Relaxed structures from a DFT study of interstitial O near the interface of amorphous Al2O3 on amorphous InGaZnO4

They can include metastable forms and reference structures, such as a clean host or a free molecule. Learned potentials proposed many of the starting structures, and made any amorphous part.

A periodic cell (Al52Ga20In20O159Zn20, charge -2), relaxed in HSE06:
271
Lattice="11 0 0 0 11 0 0 0 25.6374" pbc="T T T"
O 7.579 9.461 0.196
O 0.283 9.901 0.192
Ga 8.312 3.776 0.304
In 2.579 3.96 0.467
O 5.694 7.179 0.623
Zn 6.932 0.23 0.672
Zn 3.572 0.566 0.707
In 9.414 9.07 1.027
Ga 5.68 5.299 1.08
O 8.945 5.362 1.076
In 3.57 7.516 1.086
O 1.382 7.704 1.101
O 5.829 3.237 1.163
In 10.934 6.134 1.165
O 3.827 5.4 1.254
O 3.025 2.241 1.632
O 9.124 2.712 1.578
Zn 0.03 2.88 1.615
O 3.348 9.792 1.555
O 0.395 0.947 1.683
Zn 1.47 9.646 1.808
O 0.923 4.492 2.177
O 5.755 0.321 2.268
O 8.801 10.575 2.403
O 9.664 7.54 2.51
Ga 5.825 2.129 2.575
O 6.359 5.561 2.859
Ga 10.369 0.273 3.039
Zn 8.418 5.827 2.966
O 4.261 7.682 3.087
Ga 2.821 2.067 3.442
Zn 8.896 2.866 3.507
O 0.419 9.725 3.463
In 4.259 9.882 3.454
O 7.23 2.018 3.737
O 1.095 6.752 3.701
O 4.591 2.688 3.859
Ga 10.75 7.985 3.947
O 2.868 0.359 4.032
Zn 5.001 4.689 4.029
Ga 1.366 4.907 3.96
In 7.366 10.915 4.092
O 9.317 4.573 4.231
O 6.063 9.357 4.243
In 5.994 7.325 4.323
O 10.147 1.449 4.402
O 1.607 3.042 4.377
Zn 2.895 7.151 4.365
O 3.21 5.201 4.58
O 7.866 6.877 5.022
Zn 1.62 10.228 5.035
O 3.021 8.905 5.147
O 8.73 10.089 5.441
Ga 5.568 2.412 5.542
O 6.188 4.153 5.526
Zn 0.04 3.081 5.69
O 10.598 8.153 5.722
O 6.275 0.779 5.769
O 0.846 4.987 5.875
In 8.251 4.947 5.967
O 4.984 6.883 6.143
In 9.722 0.597 6.4
In 2.71 4.13 6.434
O 3.979 2.402 6.563
In 8.621 8.275 6.612
O 9.426 2.692 6.717
Zn 0.275 6.623 6.749
O 0.776 10.793 6.697
In 3.89 8.411 7.011
Zn 2.587 1.036 7.228
O 1.324 2.585 7.206
O 9.395 6.301 7.298
O 3.981 10.548 7.383
Zn 5.663 5.576 7.5
O 1.773 7.767 7.581
O 6.811 8.884 7.606
In 6.229 10.914 7.627
O 7.4 4.545 7.847
Ga 0.786 9.342 7.89
O 8.324 0.492 7.995
O 4.002 4.603 7.981
In 8.058 2.598 8.413
O 6.044 1.961 8.452
Ga 4.406 2.837 8.499
O 10.11 8.944 8.496
In 0.354 2.793 9.03
Zn 8.764 5.46 8.979
O 4.147 8.498 9.099
O 3.276 1.456 9.226
O 1.881 9.876 9.348
Ga 3.713 10.435 9.286
O 5.935 6.315 9.36
O 9.522 3.647 9.527
O 10.719 0.933 9.632
Zn 2.276 7.688 9.627
In 6.288 8.388 9.666
O 5.49 10.625 9.881
In 8.983 10.833 9.913
O 1.78 3.878 9.954
Ga 9.926 8.013 10.19
O 4.681 3.459 10.341
O 8.108 9.081 10.311
Ga 4.814 5.334 10.438
O 0.59 7.034 10.418
Zn 5.97 1.51 10.53
O 7.924 1.597 10.542
O 8.814 6.577 10.464
Zn 0.958 10.881 10.713
O 3.278 6.424 10.786
Ga 2.922 2.799 11.009
O 10.426 9.563 11.351
In 1.326 5.335 11.51
O 1.959 1.306 11.624
In 9.186 2.826 11.627
O 3.297 9.379 11.872
Zn 7.701 6.222 11.988
Ga 4.225 7.511 12.034
O 5.799 8.537 12.039
O 10.928 3.766 12.098
O 5.482 5.935 12.119
O 5.146 1.287 12.289
Zn 4.99 10.375 12.26
O 2.91 4.075 12.378
O 8.083 4.399 12.435
O 10.142 1.248 12.895
Ga 9.914 8.976 13.033
Ga 0.987 1.329 13.161
O 8.362 7.837 13.161
Zn 4.337 4.797 13.386
Ga 2.292 9.114 13.395
O 3.26 7.352 13.559
O 0.596 8.258 13.552
O 0.746 5.537 13.671
Ga 6.724 8.491 13.721
Ga 5.901 2.015 13.755
Al 0.003 3.985 13.843
O 7.739 2.149 13.938
O 1.523 10.777 13.992
O 5.855 3.825 14.107
Al 7.763 3.996 14.102
O 6.3 10.234 14.082
O 1.054 2.677 14.369
O 9.532 9.936 14.549
Al 0.701 6.907 14.681
In 9.296 1.043 14.831
O 9.518 3.862 14.843
O 7.506 5.545 15.045
O 5.791 7.606 15.213
O 3.111 9.224 15.165
Al 3.673 7.496 15.347
O 5.312 1.426 15.448
O 4.15 5.687 15.358
O 10.226 7.169 15.6
Al 1.944 10.426 15.72
Al 6.218 10.922 15.688
Al 5.857 5.652 15.791
O 2.005 6.752 15.816
O 3.092 3.394 15.898
Al 9.863 8.926 15.958
Al 1.407 2.54 16.139
Al 8.657 6.461 16.074
Al 2.527 5.05 16.154
O 7.857 0.261 16.273
O 2.231 1.002 16.351
O 10.551 1.878 16.436
O 8.239 8.228 16.368
O 0.448 9.643 16.424
Al 4.615 2.748 16.464
O 0.731 4.266 16.465
Al 9.875 3.574 16.68
O 5.759 4.094 16.815
O 5.554 9.742 16.805
Al 6.542 8.205 16.907
O 8.088 2.782 17.23
O 8.945 5.116 17.217
O 6.696 6.378 17.348
O 3.998 7.665 17.309
Al 7.307 4.296 17.625
O 2.725 10.151 17.72
Al 7.923 1.137 17.797
Al 4.207 9.314 17.843
O 2.632 5.215 17.922
O 4.295 1.92 17.975
O 1.544 2.531 18.147
Al 0.97 9.561 18.136
Al 2.633 1.038 18.186
Al 2.77 6.888 18.349
O 10.288 3.473 18.546
Al 1.134 4.321 18.485
O 1.394 7.927 18.589
O 6.501 0.527 18.667
Al 10.905 1.79 18.732
O 6.758 8.485 18.704
O 10.224 9.075 18.671
O 9.343 0.808 18.787
O 0.869 0.185 18.887
O 0.108 5.74 18.872
Al 7.215 6.773 19.131
Al 9.468 5.023 19.224
O 7.469 4.715 19.336
Al 10.7 7.414 19.297
O 8.944 6.806 19.353
Al 5.124 1.483 19.498
O 4.57 9.339 19.632
Al 9.501 10.302 19.695
Al 6.397 9.952 19.788
O 3.348 0.848 19.922
O 3.481 6.765 19.971
O 1.849 4.27 20.313
O 5.964 6.376 20.337
O 0.448 1.893 20.518
O 5.994 2.784 20.464
O 8.001 10.167 20.519
Al 4.87 7.755 20.747
Al 0.981 0.181 20.767
Al 6.162 4.611 20.773
O 5.588 0.333 20.896
O 2.056 9.73 20.86
O 9.78 4.69 20.957
Al 2.951 5.464 21.023
O 0.117 7.439 21.02
Al 3.757 10.42 20.97
O 10.435 10.387 21.139
Al 1.323 3.031 21.451
O 6.225 8.763 21.454
O 4.378 4.558 21.608
Al 6.606 1.649 21.822
Al 0.084 5.753 21.815
Al 1.669 8.15 21.776
O 3.642 8.29 22.004
Al 7.598 9.614 22.141
O 1.864 6.281 22.155
O 8.264 2.337 22.253
O 7.187 4.85 22.295
Al 8.867 4.195 22.391
O 2.7 2.452 22.483
O 1.027 0.42 22.58
O 0.484 3.998 22.636
O 3.877 10.935 22.763
Al 4.153 3.362 22.896
Al 10.615 10.224 22.907
O 6.998 0.098 23.013
O 9.059 9.065 23.001
O 5.617 2.396 23.12
O 9.799 5.926 23.088
Al 2.491 0.862 23.319
O 0.761 8.819 23.273
O 5.038 6.45 23.556
Al 4.155 7.915 23.63
Al 6.577 5.753 23.701
Al 5.358 10.835 23.737
Al 9.286 7.447 23.756
Al 8.706 1.728 23.873
O 9.993 0.532 24.181
O 9.321 3.545 24.184
O 7.584 7.152 24.177
O 5.372 9.126 24.238
Al 0.104 3.937 24.317
O 4.063 3.482 24.658
O 2.84 8.033 24.758
O 2.176 0.551 24.978
Al 5.722 2.654 25.015
Al 1.051 8.372 25.006
O 6.692 4.603 25.084
O 5.198 0.824 25.207
O 7.508 1.964 25.176
O 0.984 5.14 25.219
O 10.262 7.653 25.221
Al 6.562 8.209 25.184
O 0.591 2.571 25.303
Al 0.457 0.741 25.477

A periodic cell (Al52Ga20In20O159Zn20, charge -2), relaxed in HSE06:
271
Lattice="11 0 0 0 11 0 0 0 25.6374" pbc="T T T"
O 7.584 9.467 0.213
O 0.284 9.916 0.224
Ga 8.299 3.771 0.31
In 2.574 3.957 0.462
O 5.699 7.186 0.647
Zn 6.916 0.229 0.673
Zn 3.579 0.553 0.695
Ga 5.676 5.3 1.083
O 8.946 5.36 1.078
In 3.563 7.513 1.09
O 1.378 7.712 1.114
In 9.414 9.091 1.06
O 5.85 3.232 1.174
In 10.928 6.149 1.152
O 3.825 5.396 1.254
O 3.344 9.784 1.548
O 3.036 2.236 1.61
O 9.09 2.713 1.606
Zn 0 2.896 1.633
O 0.374 0.965 1.721
Zn 1.469 9.65 1.843
O 0.894 4.513 2.176
O 5.735 0.322 2.256
O 9.667 7.545 2.529
O 8.801 10.579 2.461
Ga 5.817 2.118 2.583
O 6.35 5.555 2.87
Zn 8.42 5.822 2.956
Ga 10.365 0.288 3.096
O 4.229 7.678 3.097
Ga 2.827 2.047 3.415
In 4.262 9.875 3.445
Zn 8.841 2.851 3.522
O 0.42 9.738 3.501
O 1.09 6.76 3.739
O 7.182 1.996 3.809
O 4.58 2.67 3.861
O 2.858 0.337 3.997
Zn 4.98 4.662 4.035
Ga 1.349 4.906 3.955
Ga 10.751 8 3.971
O 6.075 9.334 4.198
In 7.363 10.9 4.169
O 1.601 3.025 4.318
O 9.264 4.553 4.251
In 5.979 7.308 4.292
Zn 2.886 7.155 4.405
O 10.092 1.457 4.476
O 3.191 5.195 4.58
O 7.857 6.901 5.018
Zn 1.647 10.261 5.08
O 3.028 8.912 5.185
O 6.166 4.132 5.523
O 8.751 10.071 5.478
Ga 5.582 2.362 5.553
Zn 0.062 2.948 5.638
O 6.226 0.7 5.841
O 10.595 8.123 5.756
O 0.797 4.914 5.851
In 8.206 4.998 5.956
O 5.01 6.912 6.141
In 2.683 4.051 6.382
In 9.705 0.537 6.537
O 3.989 2.374 6.552
In 8.606 8.267 6.616
Zn 0.24 6.543 6.713
O 0.724 10.725 6.719
O 9.621 2.611 6.977
In 3.907 8.417 7.044
O 1.36 2.504 7.147
O 9.365 6.308 7.324
Zn 2.634 0.974 7.436
Zn 5.628 5.545 7.454
O 1.743 7.684 7.596
O 3.916 10.46 7.578
O 6.877 8.877 7.727
O 7.388 4.532 7.804
In 6.081 10.915 7.784
O 3.939 4.656 7.924
Ga 0.753 9.265 7.868
O 8.226 0.467 8.052
O 6.008 2.015 8.41
Ga 4.386 2.913 8.447
In 8.019 2.608 8.475
O 10.056 8.938 8.543
In 0.193 2.876 8.838
Zn 8.65 5.521 9.005
O 4.217 8.277 9.141
O 3.186 1.71 9.235
O 1.794 9.822 9.337
O 5.997 6.194 9.353
Zn 2.275 7.402 9.521
O 10.615 1.002 9.578
O 9.441 3.786 9.586
In 6.524 8.187 9.69
Ga 3.645 9.987 9.713
O 1.606 3.901 9.902
O 5.292 10.76 9.916
In 8.915 10.883 9.975
Ga 10.105 7.947 10.163
O 4.725 3.476 10.308
O 8.508 6.987 10.28
O 0.554 6.859 10.372
Zn 5.836 1.718 10.508
O 7.855 1.718 10.533
Ga 4.836 5.302 10.457
Zn 0.898 10.972 10.575
O 7.55 9.65 10.749
Ga 2.81 2.756 10.824
O 3.251 6.307 10.79
O 10.287 9.488 11.278
In 1.338 5.226 11.547
O 1.901 1.276 11.567
In 9.161 2.855 11.648
O 3.189 9.216 11.58
Zn 6.031 10.391 11.877
Zn 7.648 6.28 11.995
Ga 4.182 7.51 11.981
O 5.457 5.91 12.121
O 10.886 3.765 12.178
O 5.777 8.44 12.152
O 5.373 1.167 12.303
O 2.917 3.941 12.298
O 8.105 4.495 12.431
O 10.126 1.188 12.845
Ga 9.885 8.949 13.019
Ga 0.968 1.333 13.113
O 8.365 7.781 13.18
Zn 4.329 4.693 13.335
Ga 2.341 9.164 13.26
O 0.611 8.27 13.443
O 3.225 7.407 13.518
O 0.849 5.52 13.684
Ga 5.982 1.981 13.76
Ga 6.72 8.427 13.797
O 7.824 2.204 13.936
Al 0.019 4.01 13.91
O 1.558 10.776 13.918
O 5.87 3.793 14.074
Al 7.765 4.043 14.093
O 6.557 10.21 14.114
O 1.028 2.645 14.363
O 9.568 9.915 14.542
Al 0.768 6.955 14.609
In 9.324 1.016 14.816
O 9.518 3.97 14.87
O 7.475 5.565 15.056
O 3.148 9.254 15.104
O 4.138 5.692 15.297
Al 3.669 7.52 15.312
O 5.779 7.596 15.253
O 5.384 1.407 15.453
O 10.272 7.177 15.523
Al 1.965 10.427 15.652
Al 6.3 10.904 15.692
Al 5.828 5.679 15.812
O 2.018 6.783 15.804
O 3.102 3.392 15.87
Al 8.727 6.435 15.999
Al 9.89 8.913 15.955
Al 1.412 2.539 16.127
Al 2.531 5.06 16.12
O 7.923 0.275 16.302
O 2.224 0.993 16.325
O 10.539 1.898 16.421
Al 4.633 2.74 16.433
O 0.744 4.272 16.429
O 8.269 8.178 16.359
O 0.483 9.639 16.391
Al 9.862 3.589 16.687
O 5.752 4.101 16.795
O 5.603 9.734 16.802
Al 6.575 8.185 16.93
O 8.089 2.826 17.245
O 8.954 5.154 17.221
O 4 7.679 17.291
O 6.652 6.365 17.393
Al 7.296 4.351 17.62
O 2.755 10.164 17.713
Al 7.946 1.177 17.808
Al 4.234 9.323 17.825
O 4.304 1.919 17.95
O 2.638 5.227 17.894
O 1.555 2.538 18.124
Al 0.996 9.575 18.106
Al 2.646 1.038 18.163
Al 2.778 6.9 18.33
O 10.309 3.493 18.538
Al 1.148 4.335 18.472
O 1.405 7.945 18.583
O 10.233 9.091 18.637
O 6.521 0.548 18.664
Al 10.924 1.805 18.733
O 6.79 8.492 18.715
O 9.361 0.837 18.803
O 0.885 0.192 18.874
O 0.124 5.757 18.865
Al 9.482 5.044 19.224
Al 7.23 6.777 19.152
O 7.479 4.735 19.343
Al 10.715 7.434 19.293
O 8.961 6.823 19.374
Al 5.135 1.501 19.481
O 4.589 9.351 19.623
Al 9.516 10.312 19.681
Al 6.413 9.967 19.783
O 3.36 0.871 19.907
O 3.492 6.772 19.954
O 1.863 4.276 20.302
O 5.976 6.393 20.36
O 0.468 1.901 20.51
O 5.999 2.8 20.46
O 8.017 10.181 20.515
Al 4.874 7.77 20.742
Al 0.998 0.186 20.757
Al 6.17 4.625 20.78
O 5.594 0.349 20.888
O 2.083 9.745 20.865
O 9.793 4.702 20.957
Al 2.959 5.476 21.013
O 0.134 7.458 21.017
Al 3.777 10.452 20.953
O 10.455 10.383 21.125
Al 1.334 3.042 21.448
O 6.228 8.786 21.456
O 4.384 4.572 21.612
Al 6.61 1.663 21.817
Al 0.09 5.771 21.816
Al 1.685 8.162 21.779
O 3.648 8.27 22.011
O 1.869 6.283 22.149
Al 7.609 9.626 22.136
O 8.273 2.345 22.25
O 7.198 4.858 22.302
Al 8.877 4.201 22.39
O 2.707 2.46 22.485
O 1.031 0.433 22.57
O 0.485 3.998 22.638
O 3.884 10.942 22.758
Al 4.158 3.374 22.898
Al 10.625 10.236 22.899
O 7.004 0.108 23.01
O 9.066 9.076 22.998
O 5.626 2.412 23.118
O 9.809 5.943 23.091
Al 2.493 0.867 23.317
O 0.77 8.834 23.281
O 5.044 6.449 23.591
Al 4.158 7.912 23.639
Al 6.587 5.758 23.71
Al 5.364 10.832 23.729
Al 9.291 7.462 23.762
Al 8.709 1.732 23.871
O 10.001 0.539 24.184
O 9.321 3.552 24.188
O 7.591 7.159 24.189
O 5.376 9.127 24.245
Al 0.104 3.939 24.319
O 4.068 3.484 24.662
O 2.838 8.036 24.765
O 2.167 0.56 24.977
Al 5.724 2.656 25.015
Al 1.053 8.393 25.019
O 6.692 4.608 25.092
O 5.201 0.826 25.195
O 7.512 1.967 25.175
O 0.987 5.144 25.215
O 10.261 7.674 25.232
Al 6.564 8.212 25.197
O 0.578 2.581 25.328
Al 0.454 0.751 25.501

A periodic cell (Al52Ga20In20O159Zn20, charge +2), relaxed in HSE06:
271
Lattice="11 0 0 0 11 0 0 0 25.6374" pbc="T T T"
O 7.574 9.477 0.23
O 0.259 9.923 0.236
Ga 8.301 3.766 0.3
In 2.591 3.972 0.488
O 5.683 7.199 0.608
Zn 6.931 0.245 0.674
Zn 3.538 0.572 0.682
In 9.407 9.095 1.042
Ga 5.689 5.325 1.05
O 8.99 5.339 1.063
In 10.96 6.152 1.149
In 3.579 7.537 1.058
O 1.399 7.73 1.121
O 5.85 3.249 1.164
O 3.839 5.411 1.306
O 3.059 2.237 1.646
O 9.082 2.696 1.609
Zn 10.991 2.909 1.613
O 3.332 9.844 1.6
O 0.397 0.979 1.731
Zn 1.456 9.667 1.822
O 0.916 4.493 2.194
O 5.823 0.315 2.35
O 9.644 7.559 2.514
O 8.787 10.607 2.464
Ga 5.795 2.142 2.556
O 6.385 5.606 2.838
Zn 8.441 5.828 2.899
Ga 10.351 0.327 3.07
O 4.3 7.741 3.058
Ga 2.836 2.06 3.441
Zn 8.844 2.899 3.503
O 0.39 9.757 3.483
In 4.262 9.921 3.472
O 1.048 6.749 3.705
O 7.144 2.119 3.817
O 4.592 2.72 3.865
Zn 4.969 4.73 3.924
Ga 10.732 8.009 3.939
Ga 1.34 4.91 3.965
In 7.359 10.952 4.102
O 2.915 0.402 4.17
Zn 2.869 7.158 4.223
O 9.311 4.585 4.25
In 6.016 7.376 4.25
O 1.656 3.05 4.402
O 10.118 1.497 4.478
O 6.005 9.435 4.452
O 3.202 5.232 4.562
O 7.892 6.953 4.977
Zn 1.594 10.214 5.004
O 2.95 8.864 5.1
Ga 5.713 2.469 5.456
O 6.142 4.284 5.505
O 8.732 10.112 5.466
Zn 0.13 3.021 5.679
O 10.62 8.171 5.738
O 6.603 0.962 5.935
O 0.847 4.965 5.892
In 8.232 5.067 5.911
O 5.063 6.891 6.095
In 9.782 0.566 6.434
In 2.786 4.106 6.361
In 8.637 8.273 6.516
O 4.138 2.392 6.56
Zn 0.264 6.6 6.702
O 0.844 10.802 6.716
In 3.865 8.337 6.882
Zn 2.724 1.002 7.058
O 9.769 2.624 7.062
O 1.51 2.632 7.239
Zn 5.624 5.419 7.291
O 4.16 10.435 7.26
O 9.363 6.358 7.354
O 1.73 7.76 7.597
In 6.365 10.842 7.604
O 7.428 4.436 7.733
O 7.074 8.867 7.784
Ga 0.838 9.377 7.91
O 3.989 4.556 8.03
O 8.451 0.44 8.097
In 8.058 2.557 8.401
Ga 4.42 2.746 8.491
O 6.066 1.894 8.625
O 10.163 9.111 8.664
In 0.2 3.036 8.818
Zn 8.474 5.571 8.961
O 4.199 8.349 8.991
O 3.335 1.225 9.077
Ga 3.883 10.262 9.131
O 5.992 6.159 9.205
O 2 9.829 9.358
O 0.006 1.098 9.537
Zn 2.292 7.679 9.54
In 6.301 8.193 9.59
O 9.355 3.807 9.657
O 5.675 10.383 9.769
In 9.392 10.919 9.907
Ga 10.019 7.931 10.134
Zn 1.711 0.596 10.152
O 1.536 3.869 10.204
Ga 4.752 5.335 10.246
O 8.357 7.092 10.221
O 4.562 3.483 10.333
O 0.545 6.983 10.394
Zn 6.075 1.215 10.502
O 8.03 1.45 10.512
O 3.247 6.434 10.717
Ga 2.957 3.079 11.155
O 9.776 9.4 11.3
In 8.788 2.969 11.595
In 1.414 5.497 11.593
O 2.561 1.377 11.717
Zn 7.531 6.373 11.95
O 3.395 9.316 11.916
O 5.468 5.925 11.953
Ga 4.278 7.516 11.966
O 5.928 8.482 11.967
O 5.312 1.19 12.249
O 0.009 1.755 12.253
O 10.736 3.147 12.418
Zn 5.026 10.308 12.402
O 8.168 4.652 12.491
O 2.847 4.239 12.566
O 9.9 1.054 12.695
Ga 9.804 8.921 13.074
O 8.303 7.778 13.225
Ga 1.703 1.248 13.278
Zn 4.41 4.932 13.415
O 0.544 8.166 13.391
Ga 2.297 8.978 13.373
O 0.382 5.437 13.453
O 3.299 7.226 13.479
Ga 5.945 2.016 13.717
O 7.796 2.185 13.751
Ga 6.694 8.435 13.807
O 5.895 3.827 14
O 1.559 10.639 13.985
Al 7.755 4.062 14.113
O 6.24 10.177 14.109
Al 0.066 3.887 14.234
O 1.114 2.472 14.392
Al 0.568 6.8 14.548
O 9.548 9.954 14.561
In 9.274 1.068 14.88
O 9.418 3.72 14.909
O 7.481 5.555 15.082
O 3.105 9.112 15.119
O 5.763 7.573 15.242
Al 3.636 7.41 15.334
O 5.319 1.438 15.396
O 4.161 5.641 15.382
O 10.177 7.152 15.548
O 1.943 6.632 15.586
Al 6.161 10.905 15.713
Al 1.991 10.312 15.789
O 3.093 3.351 15.893
Al 5.854 5.674 15.876
O 0.675 4.232 16.015
Al 9.865 8.913 15.979
Al 2.481 4.996 16.104
Al 8.623 6.46 16.127
O 7.809 0.291 16.245
Al 1.434 2.478 16.177
O 2.255 0.937 16.324
O 8.23 8.245 16.372
O 0.455 9.587 16.423
O 10.546 1.85 16.454
Al 4.618 2.73 16.477
Al 9.781 3.51 16.737
O 5.771 4.074 16.813
O 5.514 9.703 16.812
Al 6.555 8.215 16.953
O 8.933 5.09 17.231
O 8.081 2.751 17.28
O 3.914 7.59 17.292
O 6.707 6.385 17.374
Al 7.295 4.267 17.674
O 2.712 10.08 17.667
Al 7.893 1.096 17.828
O 2.481 5.185 17.862
Al 4.183 9.23 17.869
O 4.29 1.882 17.966
O 1.54 2.554 18.077
Al 2.633 0.995 18.188
Al 0.952 9.527 18.157
Al 2.732 6.825 18.397
O 10.329 3.471 18.524
O 1.371 7.887 18.59
O 6.474 0.487 18.665
Al 10.898 1.756 18.714
Al 1.156 4.277 18.711
O 6.756 8.476 18.726
O 10.217 9.063 18.677
O 0.9 0.189 18.841
O 9.343 0.773 18.77
O 0.112 5.704 18.939
Al 7.213 6.768 19.177
Al 9.454 5.015 19.266
O 8.945 6.797 19.345
Al 10.694 7.398 19.332
O 7.478 4.701 19.365
Al 5.106 1.452 19.515
O 4.545 9.288 19.637
Al 9.475 10.277 19.712
Al 6.372 9.926 19.828
O 3.335 0.805 19.907
O 3.475 6.695 19.985
O 1.9 4.217 20.379
O 5.953 6.351 20.35
O 0.473 1.903 20.47
O 5.982 2.761 20.466
O 7.982 10.167 20.536
Al 0.983 0.181 20.753
Al 6.149 4.587 20.812
Al 4.86 7.723 20.774
O 2.027 9.714 20.841
O 5.563 0.304 20.903
O 9.776 4.674 20.983
Al 3.738 10.377 20.991
Al 2.962 5.449 21.111
O 0.095 7.438 21.051
O 10.435 10.399 21.125
Al 1.314 2.979 21.518
O 6.219 8.746 21.453
O 4.39 4.539 21.655
Al 6.604 1.628 21.832
Al 1.642 8.156 21.8
Al 0.067 5.753 21.86
O 3.624 8.302 21.995
O 1.845 6.284 22.182
Al 7.588 9.602 22.164
O 8.256 2.333 22.259
O 7.179 4.844 22.313
Al 8.852 4.181 22.417
O 2.704 2.437 22.52
O 1.012 0.463 22.551
O 0.477 3.989 22.658
O 3.859 10.918 22.777
Al 4.155 3.339 22.931
Al 10.602 10.245 22.903
O 6.994 0.096 23.019
O 9.062 9.072 23.005
O 5.606 2.353 23.139
O 9.79 5.92 23.122
Al 2.474 0.843 23.329
O 0.762 8.86 23.286
O 5.034 6.482 23.529
Al 4.155 7.949 23.628
Al 6.571 5.778 23.701
Al 5.351 10.86 23.747
Al 9.288 7.456 23.772
Al 8.7 1.721 23.877
O 9.994 0.535 24.189
O 9.315 3.536 24.199
O 7.582 7.174 24.182
O 5.377 9.149 24.237
Al 0.097 3.943 24.341
O 4.075 3.486 24.688
O 2.838 8.071 24.759
O 2.137 0.538 24.982
Al 5.721 2.648 25.028
Al 1.046 8.408 25.018
O 6.693 4.632 25.092
O 5.196 0.82 25.245
O 7.503 1.965 25.184
O 1.007 5.139 25.23
O 10.274 7.67 25.233
Al 6.564 8.236 25.183
O 0.573 2.579 25.337
Al 0.431 0.756 25.503
